Relaxed structures from a DFT study of the etch step (*Si)(*SiH)2SiH + HBr(g) → (*Si)(*SiH)SiHBr + *SiH2 (HBr breaking the Si-Si chain bond) on Si(110), with one H on each top Si atom

They can include metastable forms, forms that only their symmetry keeps from distorting, and reference structures, such as a clean host or a free molecule. Many lattices were held, and may come from another functional. Learned potentials proposed many of the starting structures, and made any amorphous part.

A slab (1 Br, 25 H and 60 Si atoms), relaxed in r2SCAN+rVV10 with the first 24 atoms held:
86
Lattice="11.531 0 0 0 10.8715 0 0 0 27.5" pbc="T T F"
H 0 0.874 6
H 3.844 0.874 6
H 7.687 0.874 6
H 1.922 3.203 6
H 5.766 3.203 6
H 9.609 3.203 6
H 0 6.309 6
H 3.844 6.309 6
H 7.687 6.309 6
H 1.922 8.639 6
H 5.766 8.639 6
H 9.609 8.639 6
Si 0 0 7.214
Si 3.844 0 7.214
Si 7.687 0 7.214
Si 1.922 4.077 7.214
Si 5.766 4.077 7.214
Si 9.609 4.077 7.214
Si 0 5.436 7.214
Si 3.844 5.436 7.214
Si 7.687 5.436 7.214
Si 1.922 9.513 7.214
Si 5.766 9.513 7.214
Si 9.609 9.513 7.214
Si 0 1.359 9.125
Si 3.843 1.36 9.126
Si 7.687 1.36 9.126
Si 1.922 2.717 9.126
Si 5.765 2.717 9.125
Si 9.61 2.717 9.126
Si 0 6.795 9.126
Si 3.843 6.796 9.125
Si 7.687 6.797 9.124
Si 1.921 8.154 9.127
Si 5.764 8.154 9.125
Si 9.609 8.154 9.126
Si 0.001 0.001 11.043
Si 3.844 0.002 11.044
Si 7.687 0.001 11.045
Si 1.922 4.076 11.043
Si 5.765 4.076 11.042
Si 9.61 4.077 11.043
Si 0.001 5.435 11.042
Si 3.844 5.435 11.039
Si 7.687 5.433 11.036
Si 1.922 9.514 11.043
Si 5.765 9.515 11.042
Si 9.609 9.515 11.043
Si 7.687 6.8 12.948
Si 0.002 1.359 12.962
Si 3.846 1.359 12.964
Si 7.686 1.36 12.964
Si 1.923 2.718 12.963
Si 5.766 2.722 12.964
Si 9.61 2.716 12.961
Si 0.001 6.795 12.959
Si 3.844 6.792 12.957
Si 1.923 8.152 12.959
Si 5.762 8.154 12.959
Si 9.611 8.154 12.958
Si 7.69 5.419 14.844
Si 1.923 4.086 14.872
Si 5.76 4.088 14.877
Si 9.615 4.085 14.869
Si 0.002 5.43 14.869
Si 3.84 5.433 14.871
Si 1.924 9.518 14.87
Si 5.767 9.517 14.87
Si 9.61 9.52 14.868
Si 0.002 10.86 14.869
Si 3.845 10.86 14.871
Si 7.688 10.86 14.871
H 7.713 6.318 16.048
H 0.001 0.859 16.083
H 3.846 0.859 16.086
H 7.688 0.858 16.086
H 1.922 3.216 16.086
H 5.776 3.211 16.086
H 9.602 3.219 16.087
H -0.001 6.302 16.082
H 3.834 6.318 16.074
H 1.925 8.645 16.083
H 5.768 8.64 16.082
H 9.608 8.646 16.082
H 6.65 6.054 17.553
Br 5.862 5.703 18.693

A slab (1 Br, 25 H and 60 Si atoms), relaxed in r2SCAN+rVV10 with the first 24 atoms held:
86
Lattice="11.531 0 0 0 10.8715 0 0 0 27.5" pbc="T T F"
H 0 0.874 6
H 3.844 0.874 6
H 7.687 0.874 6
H 1.922 3.203 6
H 5.766 3.203 6
H 9.609 3.203 6
H 0 6.309 6
H 3.844 6.309 6
H 7.687 6.309 6
H 1.922 8.639 6
H 5.766 8.639 6
H 9.609 8.639 6
Si 0 0 7.214
Si 3.844 0 7.214
Si 7.687 0 7.214
Si 1.922 4.077 7.214
Si 5.766 4.077 7.214
Si 9.609 4.077 7.214
Si 0 5.436 7.214
Si 3.844 5.436 7.214
Si 7.687 5.436 7.214
Si 1.922 9.513 7.214
Si 5.766 9.513 7.214
Si 9.609 9.513 7.214
Si 0 1.359 9.125
Si 3.843 1.36 9.126
Si 7.687 1.36 9.126
Si 1.921 2.717 9.126
Si 5.765 2.718 9.126
Si 9.609 2.717 9.126
Si 0 6.796 9.126
Si 3.843 6.796 9.125
Si 7.688 6.796 9.124
Si 1.921 8.154 9.126
Si 5.765 8.153 9.125
Si 9.609 8.154 9.126
Si -0.001 0 11.043
Si 3.843 0.002 11.044
Si 7.686 0.002 11.044
Si 1.92 4.076 11.043
Si 5.765 4.077 11.043
Si 9.609 4.076 11.042
Si -0.001 5.435 11.042
Si 3.842 5.434 11.04
Si 7.687 5.434 11.038
Si 1.921 9.514 11.043
Si 5.765 9.515 11.04
Si 9.608 9.515 11.043
Si -0.001 1.359 12.96
Si 3.845 1.362 12.962
Si 7.684 1.362 12.962
Si 1.92 2.718 12.961
Si 5.764 2.726 12.968
Si 9.609 2.717 12.96
Si 3.84 6.793 12.957
Si 7.687 6.793 12.954
Si 11.529 6.795 12.959
Si 5.764 8.147 12.952
Si 1.919 8.153 12.958
Si 9.607 8.153 12.958
Si 1.919 4.086 14.869
Si 5.765 4.094 14.88
Si 9.61 4.085 14.868
Si 3.839 5.43 14.868
Si 7.692 5.429 14.863
Si 11.53 5.428 14.868
Si 1.916 9.519 14.868
Si 5.763 9.526 14.851
Si 9.607 9.518 14.868
Si 3.837 10.861 14.869
Si 7.688 10.862 14.868
Si 11.527 10.862 14.869
H 3.848 0.857 16.086
H 7.679 0.857 16.085
H 11.527 0.861 16.083
H 1.919 3.214 16.082
H 5.767 3.219 16.09
H 9.607 3.214 16.082
H 3.825 6.314 16.073
H 7.709 6.315 16.065
H 11.529 6.3 16.081
H 1.92 8.648 16.083
H 5.767 8.645 16.067
H 9.604 8.647 16.083
H 5.864 7.35 17.465
Br 5.858 6.648 18.708

A slab (1 Br, 25 H and 60 Si atoms), relaxed in r2SCAN+rVV10 with the first 24 atoms held:
86
Lattice="11.531 0 0 0 10.8715 0 0 0 27.5" pbc="T T F"
H 0 0.874 6
H 3.844 0.874 6
H 7.687 0.874 6
H 1.922 3.203 6
H 5.766 3.203 6
H 9.609 3.203 6
H 0 6.309 6
H 3.844 6.309 6
H 7.687 6.309 6
H 1.922 8.639 6
H 5.766 8.639 6
H 9.609 8.639 6
Si 0 0 7.214
Si 3.844 0 7.214
Si 7.687 0 7.214
Si 1.922 4.077 7.214
Si 5.766 4.077 7.214
Si 9.609 4.077 7.214
Si 0 5.436 7.214
Si 3.844 5.436 7.214
Si 7.687 5.436 7.214
Si 1.922 9.513 7.214
Si 5.766 9.513 7.214
Si 9.609 9.513 7.214
Si 0 1.359 9.126
Si 3.844 1.359 9.126
Si 7.687 1.36 9.125
Si 1.922 2.717 9.127
Si 5.765 2.717 9.124
Si 9.609 2.717 9.125
Si 0 6.796 9.125
Si 3.843 6.796 9.125
Si 7.687 6.796 9.127
Si 1.921 8.154 9.126
Si 5.765 8.153 9.126
Si 9.609 8.153 9.126
Si 0 -0.001 11.043
Si 1.922 4.079 11.043
Si 5.765 4.079 11.038
Si 9.61 4.08 11.038
Si 0.001 5.438 11.042
Si 3.844 5.438 11.042
Si 7.687 5.437 11.044
Si 1.922 9.514 11.042
Si 5.766 9.511 11.045
Si 9.609 9.512 11.044
Si 3.844 10.87 11.043
Si 7.687 10.87 11.04
Si 0.001 1.362 12.957
Si 3.844 1.36 12.959
Si 7.688 1.367 12.951
Si 1.923 2.72 12.96
Si 5.763 2.721 12.954
Si 9.612 2.722 12.954
Si 0.001 6.797 12.961
Si 3.844 6.797 12.961
Si 7.688 6.785 12.972
Si 1.922 8.156 12.96
Si 5.769 8.15 12.964
Si 9.607 8.15 12.962
Si 7.689 10.858 14.85
Si 1.921 4.087 14.869
Si 5.758 4.081 14.864
Si 9.616 4.081 14.866
Si 0.001 5.428 14.868
Si 3.842 5.429 14.867
Si 7.687 5.413 14.884
Si 1.923 9.524 14.869
Si 5.763 9.523 14.87
Si 9.615 9.523 14.869
Si 0.002 10.868 14.868
Si 3.844 10.867 14.869
H 3.848 0.866 16.084
H 7.688 0.866 16.068
H 11.529 0.867 16.083
H 1.922 3.215 16.082
H 5.732 3.191 16.063
H 9.64 3.194 16.067
H 3.847 6.299 16.082
H 7.686 6.29 16.094
H 11.529 6.299 16.082
H 1.922 8.653 16.083
H 5.774 8.658 16.088
H 9.605 8.658 16.088
H 7.637 2.098 17.459
Br 7.634 2.938 18.615

A slab (1 Br, 25 H and 60 Si atoms), relaxed in r2SCAN+rVV10 with the first 24 atoms held:
86
Lattice="11.531 0 0 0 10.8715 0 0 0 27.5" pbc="T T F"
H 0 0.874 6
H 3.844 0.874 6
H 7.687 0.874 6
H 1.922 3.203 6
H 5.766 3.203 6
H 9.609 3.203 6
H 0 6.309 6
H 3.844 6.309 6
H 7.687 6.309 6
H 1.922 8.639 6
H 5.766 8.639 6
H 9.609 8.639 6
Si 0 0 7.214
Si 3.844 0 7.214
Si 7.687 0 7.214
Si 1.922 4.077 7.214
Si 5.766 4.077 7.214
Si 9.609 4.077 7.214
Si 0 5.436 7.214
Si 3.844 5.436 7.214
Si 7.687 5.436 7.214
Si 1.922 9.513 7.214
Si 5.766 9.513 7.214
Si 9.609 9.513 7.214
Si 0.013 1.372 9.115
Si 3.847 1.363 9.128
Si 7.68 1.365 9.124
Si 1.931 2.723 9.124
Si 9.609 2.71 9.12
Si 3.845 6.787 9.134
Si 7.681 6.793 9.122
Si 11.528 6.791 9.121
Si 1.919 8.145 9.121
Si 5.761 8.153 9.124
Si 9.607 8.154 9.121
Si 5.766 2.728 9.151
Si 0.014 0.028 11.031
Si 7.67 0.013 11.041
Si 9.606 4.063 11.036
Si 7.695 5.429 11.036
Si 11.528 5.415 11.026
Si 1.914 9.503 11.034
Si 5.751 9.52 11.034
Si 9.62 9.57 10.995
Si 3.823 10.867 11.038
Si 1.925 4.065 11.054
Si 5.768 4.07 11.106
Si 3.846 5.421 11.055
Si 11.52 6.801 12.91
Si 7.76 6.884 12.867
Si 1.929 8.117 12.934
Si 5.788 8.148 12.935
Si 9.661 8.226 12.887
Si 3.821 1.31 12.986
Si 7.68 1.335 12.991
Si 11.525 1.37 12.966
Si 1.916 2.723 12.989
Si 5.75 2.675 13.031
Si 9.584 2.713 12.962
Si 3.872 6.776 12.969
Si 11.426 5.468 14.825
Si 1.897 9.453 14.846
Si 9.638 9.514 14.845
Si 1.798 4.142 14.871
Si 9.534 4.102 14.851
Si 3.732 5.456 14.913
Si 7.851 5.711 14.86
Si 5.784 9.467 14.864
Si 3.83 10.755 14.874
Si 7.699 10.817 14.884
Si 0.019 10.857 14.858
H 6.444 5.245 14.962
Si 5.093 3.569 15.131
H 4.058 2.566 15.49
H 11.427 6.343 16.037
H 8.071 6.627 16.013
H 9.671 8.609 16.03
H 0.044 0.842 16.082
H 7.712 0.8 16.106
H 1.765 3.299 16.103
H 9.549 3.279 16.094
H 3.792 6.316 16.13
H 1.857 8.579 16.057
H 5.792 8.57 16.059
H 3.796 0.647 16.152
Br 6.325 3.363 17.01

A slab (1 Br, 25 H and 60 Si atoms), relaxed in r2SCAN+rVV10 with the first 24 atoms held:
86
Lattice="11.531 0 0 0 10.8715 0 0 0 27.5" pbc="T T F"
H 0 0.874 6
H 3.844 0.874 6
H 7.687 0.874 6
H 1.922 3.203 6
H 5.766 3.203 6
H 9.609 3.203 6
H 0 6.31 6
H 3.844 6.31 6
H 7.687 6.31 6
H 1.922 8.639 6
H 5.766 8.639 6
H 9.609 8.639 6
Si 0 0 7.214
Si 3.844 0 7.214
Si 7.687 0 7.214
Si 1.922 4.077 7.214
Si 5.766 4.077 7.214
Si 9.609 4.077 7.214
Si 0 5.436 7.214
Si 3.844 5.436 7.214
Si 7.687 5.436 7.214
Si 1.922 9.513 7.214
Si 5.766 9.513 7.214
Si 9.609 9.513 7.214
Si 0.004 1.377 9.115
Si 3.848 1.36 9.122
Si 7.692 1.362 9.126
Si 1.929 2.722 9.121
Si 5.773 2.723 9.127
Si 9.607 2.728 9.135
Si 3.846 6.803 9.12
Si 11.52 6.786 9.123
Si 1.905 8.138 9.113
Si 9.605 8.149 9.127
Si 5.774 8.15 9.125
Si 7.684 6.78 9.157
Si 0.004 0.033 11.031
Si 1.93 4.092 11.028
Si 3.85 5.446 11.034
Si 11.529 5.437 11.048
Si 1.894 9.497 11.017
Si 5.78 9.507 11.041
Si 9.636 9.533 11.025
Si 3.824 10.812 10.993
Si 7.701 10.868 11.038
Si 5.76 4.074 11.055
Si 9.603 4.087 11.059
Si 7.688 5.445 11.119
Si 3.758 1.252 12.907
Si 11.51 1.416 12.94
Si 5.67 2.557 12.861
Si 1.924 2.72 12.925
Si 3.863 6.827 12.936
Si 1.921 8.155 12.944
Si 7.677 1.347 12.959
Si 9.565 2.761 12.994
Si 0.014 6.786 12.971
Si 7.748 6.864 13.025
Si 5.793 8.175 12.98
Si 9.665 8.212 12.956
H 6.909 4.602 14.378
Si 5.614 3.948 14.691
Si 0.041 0.069 14.839
Si 1.975 4.063 14.843
Si 3.854 5.445 14.822
Si 9.647 4.113 14.929
Si 0.072 5.397 14.873
Si 1.901 9.514 14.852
Si 5.777 9.538 14.89
Si 9.668 9.605 14.852
Si 3.823 10.833 14.866
Si 7.708 10.87 14.874
Si 8.216 5.961 15.16
H 9.172 6.946 15.741
H 3.768 0.876 16.041
H 0.072 0.932 16.059
H 7.753 0.861 16.086
H 2.002 3.197 16.059
H 9.647 3.232 16.134
H 7.102 5.921 16.145
H 3.961 6.237 16.082
H 0.125 6.264 16.087
H 1.844 8.64 16.063
H 5.777 8.651 16.093
H 9.741 8.834 16.122
Br 5.861 3.031 16.715
